Relaxed point defects in Sn2ZrN4 (Imma)

Each is one defect in a periodic cell, named by the atoms that it adds and removes. Nearby atoms may have rearranged, and its site needn't be the most stable one. Unless it was free, the lattice is the bulk crystal's, which may come from another functional.

One Sn vacancy (N104Sn51Zr26, charge -4), relaxed in r2SCAN+rVV10:
181
Lattice="6.4111 12.8252 0 9.6167 -9.6189 -4.5382 3.2056 3.2063 -13.6146" pbc="T T T"
Sn 12.821 -4.792 -17.042
N 9.595 -3.061 -15.977
N 16.011 3.332 -15.96
N 12.827 -3.076 -15.884
Zr 8.004 -1.584 -15.869
Zr 11.221 -1.606 -15.868
Zr 14.432 -1.592 -15.869
N 9.614 -0.107 -15.937
Zr 14.457 4.799 -15.892
N 15.973 6.343 -15.942
N 12.821 -0.108 -15.847
N 12.813 3.318 -15.832
N 12.809 6.305 -15.823
Zr 17.677 4.981 -15.699
Sn 9.623 1.604 -14.773
Sn 16.054 1.646 -14.773
Sn 9.613 8.028 -14.785
Sn 15.987 8.065 -14.784
Sn 12.823 -3.336 -13.679
N 7.9 -1.607 -13.665
N 11.347 -1.597 -13.684
N 14.296 -1.598 -13.683
N 17.581 4.656 -13.661
N 4.949 4.842 -13.686
N 7.903 4.815 -13.669
N 11.322 4.808 -13.663
N 14.271 4.809 -13.663
N 7.913 11.225 -13.665
N 11.318 11.226 -13.66
N 11.172 -4.655 -13.565
Sn 6.385 0.013 -13.585
Sn 12.828 -0.019 -13.614
N 7.918 1.609 -13.571
N 11.346 1.597 -13.564
N 14.319 1.611 -13.56
Sn 6.405 3.203 -13.61
Sn 12.815 3.203 -13.613
Sn 6.423 6.434 -13.641
Sn 12.809 6.417 -13.61
N 7.904 8.029 -13.575
N 11.317 8.022 -13.561
N 14.269 8.024 -13.554
Sn 12.809 9.629 -13.602
N 4.959 1.605 -13.546
Sn 9.641 -1.645 -12.457
Sn 9.613 4.811 -12.446
Sn 15.989 4.758 -12.435
Sn 9.615 11.297 -12.407
Zr 11.262 -4.979 -11.529
N 3.207 3.112 -11.478
N 12.822 -3.386 -11.428
N 6.427 0.125 -11.422
N 12.821 0.088 -11.393
Zr 7.988 1.583 -11.361
N 6.471 3.133 -11.407
N 12.826 3.084 -11.393
N 12.798 6.532 -11.392
N 6.433 6.567 -11.446
N 6.414 9.529 -11.395
N 12.806 9.523 -11.38
N 9.599 -3.33 -11.268
N 9.632 0.096 -11.31
Zr 11.21 1.587 -11.345
Zr 14.415 1.573 -11.348
N 9.64 3.088 -11.3
N 9.613 6.536 -11.297
N 15.967 6.486 -11.283
Zr 8.024 8.046 -11.343
Zr 11.228 8.033 -11.346
Zr 14.449 8.037 -11.329
N 9.617 9.532 -11.298
N 9.616 13.005 -11.264
Zr 4.764 1.774 -11.161
N 16.005 3.054 -11.245
Sn 12.823 -1.677 -10.285
Sn 6.45 4.863 -10.257
Sn 6.385 -1.56 -10.233
Sn 12.828 4.81 -10.245
Sn 9.624 -6.411 -9.081
N 8.108 -4.817 -9.119
N 11.066 -4.81 -9.144
Sn 9.637 -3.219 -9.105
Sn 9.63 -0.009 -9.088
N 4.855 1.449 -9.125
N 8.171 1.597 -9.137
N 11.122 1.598 -9.131
N 14.536 1.59 -9.117
Sn 9.632 3.205 -9.084
Sn 9.623 6.418 -9.076
N 8.118 8.009 -9.13
N 11.092 8.023 -9.126
Sn 9.608 9.639 -9.077
N 8.125 -1.597 -9.025
N 11.119 -1.607 -9.032
Sn 16.017 3.184 -9.048
N 8.168 4.811 -9.029
N 11.119 4.813 -9.028
N 14.536 4.805 -9.022
N 4.858 4.963 -9.032
N 8.14 11.218 -9.008
N 11.09 11.217 -9.007
Sn 9.614 12.955 -9.013
Sn 6.452 1.554 -7.908
Sn 12.827 1.591 -7.908
Sn 6.382 7.974 -7.919
Sn 12.814 8.014 -7.918
Zr 4.761 4.638 -6.994
N 9.625 -3.095 -6.856
N 9.621 -0.119 -6.861
N 9.629 3.315 -6.869
N 9.626 6.302 -6.858
N 9.612 -6.529 -6.849
N 6.412 -3.099 -6.755
N 12.827 -3.1 -6.782
Zr 4.807 -1.599 -6.823
Zr 8.024 -1.622 -6.82
Zr 11.23 -1.607 -6.816
N 3.201 -0.129 -6.808
N 12.82 3.317 -6.766
N 16.019 3.317 -6.822
Zr 7.982 4.821 -6.8
Zr 11.203 4.8 -6.803
Zr 14.417 4.81 -6.812
N 12.811 6.301 -6.764
N 6.408 9.71 -6.759
N 9.616 9.729 -6.844
Zr 8.006 11.214 -6.822
N 6.432 -0.145 -6.713
N 12.821 -0.118 -6.75
N 3.203 3.301 -6.675
N 6.466 3.276 -6.749
N 6.427 6.286 -6.733
Sn 9.619 -4.807 -5.699
Sn 9.615 1.606 -5.705
Sn 9.604 8.015 -5.697
Sn 3.206 1.586 -5.65
N 4.927 -1.611 -4.58
N 7.91 -1.611 -4.584
N 11.343 -1.596 -4.598
N 4.958 4.807 -4.612
N 7.918 4.802 -4.587
N 11.328 4.812 -4.595
N 14.283 4.84 -4.612
Sn 6.383 6.398 -4.566
Sn 12.807 6.428 -4.553
N 7.892 11.208 -4.579
N 7.893 -4.801 -4.496
N 11.342 -4.795 -4.497
Sn 6.409 -3.207 -4.538
Sn 6.426 -0.015 -4.521
Sn 12.846 0.014 -4.512
N 1.463 1.57 -4.465
N 4.95 1.572 -4.465
N 7.904 1.601 -4.481
N 11.314 1.612 -4.491
N 14.273 1.605 -4.465
Sn 6.403 3.208 -4.543
Sn 12.829 3.204 -4.534
N 4.908 8.014 -4.49
N 7.889 8.008 -4.48
N 11.321 8.023 -4.491
Sn 6.407 9.609 -4.534
Sn 3.205 4.802 -3.457
Sn 3.202 -1.608 -3.376
Sn 9.629 -1.601 -3.379
Sn 9.616 4.809 -3.371
N 6.422 0.112 -2.311
Zr 1.602 1.602 -2.268
Zr 4.815 1.604 -2.265
Zr 8.029 1.613 -2.272
N 3.213 3.094 -2.254
N 6.413 3.095 -2.312
N 6.411 6.531 -2.328
Zr 4.808 8.016 -2.27
Zr 8.001 8.019 -2.262
N 6.405 9.512 -2.297
N 3.21 0.114 -2.227
N 9.612 6.532 -2.215
N 9.607 9.506 -2.22
Sn 6.409 11.227 -1.081
Sn 3.211 6.423 -0.007
